Relaxed crystal structures

MgTeSe (P213), relaxed in r2SCAN+rVV10:
{"group": "P2_13", "cell": {"a": 6.743}, "sites": [["Mg", "4a", 0.9825, 0.9825, 0.9825], ["Se", "4a", 0.3923, 0.3923, 0.3923], ["Te", "4a", 0.6125, 0.6125, 0.6125]]}

Mg3GeSe4 (R3m), relaxed in r2SCAN+rVV10:
{"group": "R3m", "cell": {"a": 7.78, "c": 9.554}, "sites": [["Ge", "3a", 0, 0, 0.02], ["Mg", "9b", 0.5005, 0.4995, 0.007], ["Se", "9b", 0.5029, 0.4971, 0.5033], ["Se", "3a", 0, 0, 0.5058]]}

PbMg3Se4 (Pm-3m), relaxed in r2SCAN+rVV10:
{"group": "Pm-3m", "cell": {"a": 5.691}, "sites": [["Pb", "1a", 0, 0, 0], ["Mg", "3c", 0, 0.5, 0.5], ["Se", "3d", 0.5, 0, 0], ["Se", "1b", 0.5, 0.5, 0.5]]}

MgSeS (P213), relaxed in r2SCAN+rVV10:
{"group": "P2_13", "cell": {"a": 6.265}, "sites": [["Mg", "4a", 0.9879, 0.9879, 0.9879], ["S", "4a", 0.3992, 0.3992, 0.3992], ["Se", "4a", 0.6056, 0.6056, 0.6056]]}
